Relaxed surfaces of Ti3AlO (Pm-3m)

Miller indices refer to the conventional cell with roughly a = 4.1 Å. A slab's termination, or an adsorbate's site, needn't be the most stable one. Unless it was free, the lattice is the bulk crystal's, which may come from another functional.

A (100) slab (3 Al, 3 O and 9 Ti atoms, net moment 0.6 μB), relaxed in r2SCAN with the first 5 atoms held:
15
Lattice="4.1069 0 0 0 4.1069 0 0 0 24.9672" pbc="T T F"
Al 0 0 11.457
Ti 2.053 2.053 11.457
Ti 2.053 0 13.51
Ti 0 2.053 13.51
O 2.053 2.053 13.51
Al 0 0 7.427
Ti 2.053 2.053 7.405
O 2.053 2.053 9.381
Ti 2.053 0 9.535
Ti 0 2.053 9.535
Al 0 0 15.537
Ti 2.053 2.053 15.553
Ti 2.053 0 17.323
Ti 0 2.053 17.323
O 2.053 2.053 17.754

A (111) slab (5 Al, 5 O and 15 Ti atoms, net moment 8.5 μB), relaxed in r2SCAN with the first 10 atoms held:
25
Lattice="5.808 0 0 2.904 5.0299 0 0 0 25.37" pbc="T T F"
O 5.808 3.353 10.907
Al 0 0 12.092
Ti 2.904 0 12.092
Ti 1.452 2.515 12.092
Ti 4.356 2.515 12.092
O 2.904 1.677 13.278
Ti 1.452 0.838 14.463
Ti 4.356 0.838 14.463
Ti 2.904 3.353 14.463
Al 5.808 3.353 14.463
Al 5.808 3.353 7.256
Ti 1.502 0.867 7.397
Ti 4.306 0.867 7.397
Ti 2.904 3.296 7.397
O 0 0 8.498
Al 2.904 1.677 9.671
Ti 5.808 1.654 9.76
Ti 4.336 4.203 9.76
Ti 7.28 4.203 9.76
O 0 0 15.685
Al 2.904 1.677 16.765
Ti 5.808 1.632 16.909
Ti 4.318 4.214 16.909
Ti 7.298 4.214 16.909
O 5.808 3.353 17.776
